Relaxed surfaces of CuHgTe2 (I-42d)

Miller indices refer to the conventional cell with roughly a = 6.2 Å, c = 12.2 Å. A slab's termination, or an adsorbate's site, needn't be the most stable one. Unless it was free, the lattice is the bulk crystal's, which may come from another functional.

A (103) slab (6 Cu, 6 Hg and 12 Te atoms), relaxed in r2SCAN with the first 10 atoms held:
24
Lattice="6.2226 0 0 -3.1113 11.1518 0 0 0 24.1869" pbc="T T F"
Te -1.556 8.606 10.247
Hg 0 10.953 10.535
Te 1.305 1.938 10.961
Hg 3.111 4.075 11.386
Te 1.556 6.421 11.675
Cu 3.111 8.348 12.238
Te 1.806 10.485 12.663
Cu 0 1.47 13.089
Te 4.667 3.398 13.652
Hg 0 5.744 13.94
Te 1.071 7.223 7.249
Te 4.331 0.45 8.024
Hg 3.013 5.588 7.982
Hg 2.623 9.298 8.513
Cu -0.484 2.046 9.251
Te -1.174 4.479 9.301
Cu 0.111 6.736 9.584
Te -1.594 8.057 14.281
Hg 0.276 10.166 15.019
Te 1.351 1.059 15.237
Cu 2.659 3.433 15.221
Cu 2.73 8.032 15.92
Te 1.883 5.695 16.069
Te 2.549 10.412 16.769
